Relaxed point defects in BaTe (R-3m)

Each is one defect in a periodic cell, named by the atoms that it adds and removes. Nearby atoms may have rearranged, and its site needn't be the most stable one. Unless it was free, the lattice is the bulk crystal's, which may come from another functional.

Te in place of one Ba atom (Ba35Te37, charge -1, atomic moments summing to 0.6 μB), loosely relaxed in r2SCAN+rVV10:
72
Lattice="-9.7694 0 0 -4.8847 -8.4605 0 -4.8847 -2.8202 37.572" pbc="T T T"
Ba -12.224 -6.972 2.004
Ba -7.353 -6.953 1.989
Ba -9.867 -2.673 2.219
Ba -4.912 -2.613 2.342
Te -14.696 -8.275 4.278
Te -9.791 -8.252 4.326
Te -12.243 -4.118 4.314
Te -7.4 -4.091 4.271
Ba -9.789 -5.505 6.404
Ba -4.923 -5.508 6.384
Ba -7.354 -1.263 6.37
Ba -2.456 -1.27 6.388
Te -14.674 -8.366 8.534
Te -9.787 -8.376 8.542
Te -12.236 -4.141 8.533
Te -7.346 -4.131 8.528
Ba -12.23 -6.983 10.564
Ba -7.349 -6.978 10.563
Ba -9.793 -2.753 10.56
Ba -4.905 -2.755 10.562
Te -9.784 -5.591 12.624
Te -4.899 -5.594 12.623
Te -7.344 -1.368 12.62
Te -2.458 -1.364 12.618
Ba -14.665 -8.437 14.667
Ba -9.781 -8.437 14.667
Ba -12.223 -4.204 14.67
Ba -7.336 -4.206 14.67
Te -12.22 -7.048 16.708
Te -7.335 -7.049 16.707
Te -9.777 -2.817 16.709
Te -4.893 -2.816 16.712
Ba -14.656 -5.658 18.782
Ba -9.77 -5.657 18.779
Ba -12.211 -1.425 18.783
Ba -7.33 -1.426 18.783
Te -14.657 -8.498 20.809
Te -9.773 -8.496 20.8
Te -12.212 -4.272 20.799
Te -7.332 -4.271 20.8
Ba -12.2 -7.102 22.9
Ba -7.325 -7.105 22.9
Ba -9.763 -2.879 22.898
Ba -4.879 -2.875 22.882
Te -17.103 -9.955 24.884
Te -12.197 -9.952 24.884
Te -14.652 -5.699 24.886
Te -9.764 -5.713 24.912
Ba -9.753 -8.564 27.009
Ba -14.639 -8.549 26.962
Ba -12.206 -4.318 27.014
Ba -7.301 -4.311 27.014
Te -12.218 -7.187 28.95
Te -7.296 -7.179 28.95
Te -9.764 -2.895 28.964
Te -4.875 -2.931 29.036
Ba -9.756 -5.769 31.128
Ba -17.047 -9.988 31.193
Ba -12.241 -10.005 31.209
Ba -14.621 -5.848 31.179
Te -12.13 -7.177 33.192
Te -7.322 -7.123 33.187
Te -4.845 -3.056 33.197
Te -9.755 -3.021 33.232
Ba -9.679 -8.685 35.108
Ba -12.165 -4.395 35.325
Ba -7.32 -4.351 35.315
Te -14.556 -7.71 37.265
Te -11.54 -7.114 37.521
Te -14.628 -2.908 37.525
Te -9.765 -2.825 37.526
Te -7.842 -7.068 37.554

Ba in place of one Te atom (Ba37Te35, charge +2, atomic moments summing to 0.5 μB), relaxed in r2SCAN+rVV10:
72
Lattice="-9.7694 0 0 -4.8847 -8.4605 0 -4.8847 -2.8202 37.572" pbc="T T T"
Te -5.192 -0.025 -0.001
Te -2.768 -4.643 0.079
Ba -7.446 -6.971 1.981
Ba -5.013 -2.843 2.199
Ba -10.028 -3.012 2.282
Ba -11.758 -6.794 2.656
Te -14.494 -8.366 3.681
Te -7.439 -4.284 4.209
Te -9.519 -8.501 4.355
Te -12.306 -4.09 4.47
Ba -4.955 -5.615 6.44
Ba -7.28 -1.423 6.389
Ba -9.767 -5.622 6.587
Ba -2.442 -1.401 6.612
Te -14.608 -8.451 8.389
Te -9.819 -8.481 8.538
Te -7.331 -4.193 8.505
Te -12.28 -4.253 8.558
Ba -7.334 -7.036 10.625
Ba -9.786 -2.809 10.629
Ba -12.234 -7.049 10.66
Ba -4.91 -2.813 10.67
Te -9.782 -5.638 12.602
Te -4.916 -5.649 12.631
Te -7.366 -1.41 12.636
Te -2.453 -1.393 12.611
Ba -14.672 -8.455 14.731
Ba -9.779 -8.451 14.714
Ba -12.22 -4.22 14.71
Ba -7.345 -4.227 14.725
Te -12.22 -7.043 16.726
Te -7.341 -7.048 16.74
Te -9.784 -2.82 16.736
Te -4.893 -2.815 16.725
Ba -12.219 -9.865 18.782
Ba -7.334 -9.867 18.79
Ba -9.779 -5.637 18.786
Ba -4.889 -5.635 18.785
Te -14.653 -8.456 20.844
Te -9.776 -8.455 20.837
Te -12.212 -4.23 20.842
Te -7.334 -4.227 20.834
Ba -7.333 -7.048 22.848
Ba -4.89 -2.819 22.841
Ba -12.208 -7.049 22.859
Ba -9.77 -2.82 22.856
Te -17.106 -9.866 24.934
Te -14.654 -5.626 24.938
Te -12.191 -9.877 24.955
Te -9.749 -5.632 24.969
Ba -14.661 -8.465 26.902
Ba -9.766 -8.463 26.939
Ba -12.215 -4.231 26.917
Ba -7.31 -4.234 26.941
Te -12.248 -7.033 29.012
Te -9.786 -2.803 29.031
Te -7.3 -7.078 29.063
Te -4.801 -2.826 29.189
Ba -12.206 -9.896 30.965
Ba -9.774 -5.667 30.989
Ba -14.724 -5.66 31.127
Ba -17.034 -9.851 31.18
Te -12.344 -7.216 33.098
Te -9.52 -2.802 33.225
Te -7.453 -6.99 33.352
Te -4.69 -2.897 33.926
Ba -11.739 -4.536 34.908
Ba -10.052 -8.249 35.284
Ba -14.778 -8.466 35.4
Ba -7.406 -4.314 35.59
Ba -18.539 -11.24 37.546
Te -12.553 -6.678 37.486

Ba in place of one Te atom (Ba37Te35, charge +4), loosely relaxed in r2SCAN+rVV10:
72
Lattice="-9.7694 0 0 -4.8847 -8.4605 0 -4.8847 -2.8202 37.572" pbc="T T T"
Te -2.605 -4.314 0.098
Ba -8.482 -0.537 0.053
Ba -7.644 -6.821 2.161
Ba -4.956 -2.764 2.332
Ba -9.944 -3.22 2.523
Ba -11.947 -6.7 2.616
Te -14.696 -8.443 3.192
Te -9.68 -8.39 4.394
Te -7.331 -4.257 4.354
Te -12.366 -4.088 4.566
Ba -7.246 -1.431 6.636
Ba -4.934 -5.566 6.721
Ba -2.522 -1.369 6.744
Ba -9.788 -5.604 6.773
Te -14.626 -8.472 8.401
Te -9.822 -8.459 8.646
Te -7.344 -4.193 8.634
Te -12.27 -4.205 8.656
Ba -12.239 -7.038 10.787
Ba -7.308 -7.045 10.773
Ba -9.775 -2.78 10.778
Ba -4.893 -2.795 10.832
Te -9.774 -5.639 12.643
Te -4.902 -5.643 12.688
Te -7.353 -1.395 12.692
Te -2.44 -1.392 12.685
Ba -14.652 -8.445 14.804
Ba -9.767 -8.442 14.789
Ba -12.201 -4.222 14.785
Ba -7.332 -4.221 14.79
Te -12.209 -7.041 16.747
Te -9.772 -2.816 16.747
Te -4.883 -2.817 16.738
Te -7.332 -7.043 16.751
Ba -12.209 -9.867 18.782
Ba -7.325 -9.868 18.786
Ba -9.77 -5.636 18.783
Ba -4.882 -5.638 18.785
Te -14.647 -8.46 20.83
Te -9.766 -8.455 20.816
Te -12.204 -4.23 20.821
Te -7.329 -4.23 20.818
Ba -12.204 -7.051 22.781
Ba -7.334 -7.055 22.777
Ba -9.771 -2.835 22.782
Ba -4.887 -2.827 22.763
Te -17.105 -9.88 24.876
Te -12.188 -9.879 24.884
Te -14.651 -5.629 24.874
Te -9.749 -5.649 24.928
Ba -14.659 -8.472 26.732
Ba -9.769 -8.501 26.795
Ba -12.23 -4.24 26.778
Ba -7.304 -4.23 26.787
Te -12.231 -7.052 28.916
Te -7.301 -7.063 28.935
Te -9.784 -2.805 28.904
Te -4.787 -2.867 29.182
Ba -12.233 -9.899 30.775
Ba -9.78 -5.666 30.794
Ba -17.005 -9.813 30.924
Ba -14.686 -5.764 30.906
Te -12.313 -7.32 33.075
Te -9.604 -2.739 33.102
Te -7.474 -7.009 33.226
Te -4.795 -2.86 34.457
Ba -11.754 -4.582 34.695
Ba -14.811 -8.424 35.268
Ba -9.919 -8.125 35.304
Ba -7.627 -4.373 35.363
Te -14.877 -11.231 37.54
Te -12.473 -6.718 37.5

Ba in place of one Te atom (Ba37Te35, charge -2), loosely relaxed in r2SCAN+rVV10:
72
Lattice="-9.7694 0 0 -4.8847 -8.4605 0 -4.8847 -2.8202 37.572" pbc="T T T"
Te -9.768 -0.004 0.001
Ba -4.885 -2.828 2.048
Ba -12.23 -7.07 2.131
Ba -7.286 -7.074 2.14
Ba -9.761 -2.78 2.139
Te -9.76 -8.42 4.135
Te -12.156 -4.256 4.135
Te -7.345 -4.242 4.166
Te -14.617 -8.447 4.444
Ba -4.859 -5.38 6.213
Ba -7.09 -1.516 6.233
Ba -2.666 -1.541 6.234
Ba -9.767 -5.642 6.401
Ba -14.759 -8.448 8.139
Te -9.748 -8.451 8.498
Te -12.199 -4.227 8.497
Te -7.325 -4.247 8.517
Ba -4.876 -2.817 10.507
Ba -12.12 -7.002 10.619
Ba -7.478 -6.965 10.694
Ba -9.764 -2.976 10.672
Te -4.892 -5.641 12.628
Te -7.323 -1.421 12.638
Te -2.441 -1.407 12.633
Te -9.805 -5.651 12.765
Ba -14.654 -8.462 14.652
Ba -9.787 -8.509 14.717
Ba -12.27 -4.213 14.716
Ba -7.303 -4.215 14.706
Te -12.224 -7.053 16.756
Te -7.324 -7.058 16.751
Te -9.777 -2.814 16.752
Te -4.893 -2.819 16.81
Ba -17.09 -9.865 18.801
Ba -12.234 -9.866 18.804
Ba -14.663 -5.656 18.803
Ba -9.775 -5.642 18.776
Te -14.658 -8.461 20.878
Te -9.773 -8.456 20.859
Te -12.213 -4.232 20.858
Te -7.333 -4.234 20.858
Ba -12.213 -7.049 22.908
Ba -7.332 -7.05 22.908
Ba -9.771 -2.824 22.907
Ba -4.888 -2.82 22.902
Te -17.098 -9.872 24.964
Te -12.21 -9.869 24.959
Te -14.655 -5.636 24.959
Te -9.771 -5.642 24.966
Ba -14.653 -8.458 27.026
Ba -9.768 -8.46 27.026
Ba -12.21 -4.23 27.025
Ba -7.326 -4.228 27.03
Te -12.213 -7.052 29.068
Te -7.328 -7.052 29.058
Te -9.773 -2.819 29.058
Te -4.883 -2.822 29.073
Ba -17.092 -9.872 31.213
Ba -12.217 -9.876 31.213
Ba -14.66 -5.646 31.214
Ba -9.767 -5.644 31.206
Te -12.196 -7.043 33.297
Te -7.319 -7.046 33.296
Te -9.757 -2.824 33.294
Te -4.87 -2.812 33.309
Ba -14.647 -8.458 35.44
Ba -9.754 -8.45 35.459
Ba -12.194 -4.224 35.458
Ba -7.314 -4.222 35.455
Te -14.649 -11.27 37.527
Te -17.081 -7.051 37.527
Te -12.229 -7.065 37.541

Ba in place of one Te atom (Ba37Te35, charge +3, atomic moments summing to 0.2 μB), loosely relaxed in r2SCAN+rVV10:
72
Lattice="-9.7694 0 0 -4.8847 -8.4605 0 -4.8847 -2.8202 37.572" pbc="T T T"
Ba -8.71 -0.453 0.001
Te -2.675 -4.311 0.085
Ba -7.484 -6.959 2.061
Ba -5.015 -2.755 2.272
Ba -9.988 -3.163 2.477
Ba -11.9 -6.711 2.573
Te -14.534 -8.461 3.566
Te -7.363 -4.309 4.286
Te -9.629 -8.392 4.351
Te -12.382 -4.093 4.524
Ba -7.302 -1.412 6.478
Ba -4.952 -5.611 6.592
Ba -9.8 -5.604 6.668
Ba -2.506 -1.372 6.656
Te -14.64 -8.475 8.409
Te -9.848 -8.472 8.573
Te -12.291 -4.223 8.604
Te -7.352 -4.189 8.555
Ba -12.256 -7.046 10.708
Ba -7.335 -7.045 10.684
Ba -9.791 -2.794 10.695
Ba -4.917 -2.803 10.738
Te -9.79 -5.644 12.613
Te -4.923 -5.648 12.645
Te -2.46 -1.395 12.64
Te -7.37 -1.401 12.657
Ba -9.778 -8.45 14.741
Ba -12.219 -4.224 14.734
Ba -7.342 -4.224 14.744
Ba -14.668 -8.451 14.752
Te -12.217 -7.046 16.731
Te -7.337 -7.047 16.739
Te -9.78 -2.82 16.731
Te -4.889 -2.818 16.728
Ba -12.214 -9.868 18.776
Ba -7.329 -9.868 18.781
Ba -9.774 -5.636 18.778
Ba -4.885 -5.637 18.78
Te -14.648 -8.458 20.834
Te -9.769 -8.454 20.824
Te -12.204 -4.227 20.831
Te -7.328 -4.227 20.825
Ba -7.33 -7.051 22.812
Ba -12.201 -7.05 22.822
Ba -9.762 -2.824 22.825
Ba -4.884 -2.818 22.805
Te -17.096 -9.866 24.907
Te -12.177 -9.869 24.932
Te -14.648 -5.623 24.901
Te -9.736 -5.64 24.953
Ba -14.654 -8.457 26.822
Ba -12.217 -4.231 26.845
Ba -9.749 -8.48 26.881
Ba -7.293 -4.226 26.874
Te -7.273 -7.052 29.027
Te -12.234 -7.026 28.974
Te -9.788 -2.791 28.963
Te -4.779 -2.85 29.183
Ba -12.207 -9.895 30.845
Ba -9.768 -5.65 30.893
Ba -17.029 -9.825 31.07
Ba -14.674 -5.695 31.069
Te -12.284 -7.329 33.121
Te -9.551 -2.713 33.139
Te -7.504 -6.969 33.317
Te -14.388 -2.975 34.122
Ba -11.603 -4.616 34.807
Ba -14.813 -8.405 35.341
Ba -9.95 -8.304 35.356
Ba -7.506 -4.229 35.462
Te -15.011 -11.228 37.544
Te -12.54 -6.666 37.519

Ba in place of one Te atom (Ba37Te35, charge +1, atomic moments summing to 0.8 μB), loosely relaxed in r2SCAN+rVV10:
72
Lattice="-9.7694 0 0 -4.8847 -8.4605 0 -4.8847 -2.8202 37.572" pbc="T T T"
Te -2.657 -4.531 0.037
Te -5.223 -0.028 0.034
Ba -7.465 -7.057 2.073
Ba -9.892 -2.948 2.117
Ba -4.999 -2.881 2.154
Ba -11.893 -6.856 2.619
Te -14.584 -8.418 3.899
Te -7.416 -4.271 4.237
Te -9.627 -8.527 4.382
Te -12.225 -4.068 4.397
Ba -4.901 -5.609 6.389
Ba -7.312 -1.416 6.384
Ba -9.75 -5.619 6.537
Ba -2.378 -1.36 6.507
Te -14.604 -8.422 8.439
Te -9.78 -8.477 8.538
Te -12.237 -4.223 8.54
Te -7.306 -4.208 8.514
Ba -12.208 -7.043 10.615
Ba -7.316 -7.043 10.596
Ba -9.763 -2.804 10.596
Ba -4.885 -2.814 10.625
Te -9.763 -5.634 12.602
Te -4.889 -5.647 12.626
Te -7.338 -1.407 12.626
Te -2.434 -1.401 12.614
Ba -14.653 -8.458 14.7
Ba -9.766 -8.454 14.687
Ba -12.205 -4.228 14.687
Ba -7.328 -4.229 14.694
Te -7.328 -7.05 16.729
Te -12.208 -7.049 16.725
Te -9.769 -2.821 16.729
Te -4.88 -2.819 16.721
Ba -14.653 -5.64 18.782
Ba -9.769 -5.642 18.783
Ba -12.21 -1.411 18.786
Ba -7.325 -1.412 18.782
Te -14.651 -8.46 20.845
Te -9.772 -8.46 20.839
Te -12.211 -4.235 20.841
Te -7.33 -4.233 20.835
Ba -12.208 -7.052 22.883
Ba -7.333 -7.051 22.875
Ba -9.769 -2.825 22.878
Ba -4.891 -2.825 22.866
Te -17.113 -9.877 24.931
Te -14.659 -5.635 24.946
Te -12.205 -9.879 24.951
Te -9.763 -5.636 24.967
Ba -14.674 -8.474 26.947
Ba -9.777 -8.466 26.972
Ba -12.225 -4.234 26.965
Ba -7.324 -4.234 26.976
Te -12.256 -7.067 29.017
Te -9.796 -2.817 29.048
Te -7.328 -7.079 29.055
Te -4.856 -2.806 29.157
Ba -12.232 -9.938 31.093
Ba -9.811 -5.677 31.07
Ba -14.723 -5.622 31.126
Ba -17.088 -9.877 31.235
Te -12.409 -7.183 33.1
Te -7.351 -6.971 33.291
Te -9.673 -2.884 33.27
Te -4.754 -2.784 33.828
Ba -9.968 -8.112 35.197
Ba -11.938 -4.582 35.15
Ba -14.73 -8.507 35.423
Ba -7.427 -4.302 35.582
Ba -18.708 -10.862 37.375
Te -12.354 -7.054 37.535

Ba in place of one Te atom (Ba37Te35, charge -1, atomic moments summing to 0.2 μB), loosely relaxed in r2SCAN+rVV10:
72
Lattice="-9.7694 0 0 -4.8847 -8.4605 0 -4.8847 -2.8202 37.572" pbc="T T T"
Ba -12.298 -7.112 2.028
Ba -4.928 -2.846 2.047
Ba -9.765 -2.791 2.091
Ba -7.373 -7.052 2.154
Te -12.118 -4.379 4.013
Te -9.929 -8.383 4.1
Te -7.371 -4.199 4.195
Te -14.747 -8.493 4.512
Ba -2.877 -1.701 5.892
Ba -4.769 -5.338 6.158
Ba -9.713 -5.643 6.332
Ba -7.163 -1.5 6.401
Ba -5.82 -8.367 8.053
Te -12.008 -4.012 8.435
Te -9.473 -8.428 8.495
Te -7.179 -4.455 8.548
Ba -12.199 -7.065 10.448
Ba -4.786 -2.834 10.501
Ba -9.6 -2.852 10.627
Ba -7.384 -6.929 10.938
Te -7.204 -1.394 12.63
Te -9.83 -5.594 12.748
Te -4.775 -5.59 12.686
Te -2.384 -1.433 12.661
Ba -14.579 -8.463 14.672
Ba -9.738 -8.478 14.739
Ba -7.265 -4.195 14.731
Ba -12.209 -4.183 14.777
Te -7.273 -7.054 16.751
Te -12.182 -7.049 16.789
Te -9.727 -2.804 16.781
Te -4.871 -2.801 16.832
Ba -17.061 -9.862 18.831
Ba -12.202 -9.862 18.846
Ba -14.636 -5.651 18.831
Ba -9.733 -5.645 18.814
Te -14.64 -8.46 20.896
Te -9.749 -8.463 20.881
Te -12.188 -4.236 20.871
Te -7.311 -4.237 20.886
Ba -12.196 -7.054 22.933
Ba -7.317 -7.056 22.94
Ba -9.76 -2.828 22.935
Ba -4.868 -2.827 22.929
Te -17.092 -9.881 24.979
Te -12.202 -9.879 24.972
Te -14.644 -5.645 24.977
Te -9.764 -5.647 24.98
Ba -14.649 -8.468 27.035
Ba -9.767 -8.468 27.041
Ba -12.207 -4.236 27.044
Ba -7.322 -4.236 27.037
Te -12.218 -7.062 29.071
Te -7.328 -7.06 29.065
Te -9.769 -2.826 29.068
Te -4.892 -2.83 29.077
Ba -17.108 -9.879 31.205
Ba -12.226 -9.877 31.214
Ba -9.782 -5.65 31.201
Ba -14.665 -5.649 31.211
Te -12.213 -7.039 33.298
Te -7.335 -7.048 33.283
Te -9.782 -2.823 33.292
Te -4.891 -2.813 33.312
Ba -14.661 -8.459 35.425
Ba -9.783 -8.448 35.439
Ba -12.23 -4.225 35.446
Ba -7.347 -4.232 35.429
Te -12.244 -7.067 37.536
Te -7.339 -7.061 37.5
Te -9.791 -2.823 37.52
Te -4.967 -2.821 37.564
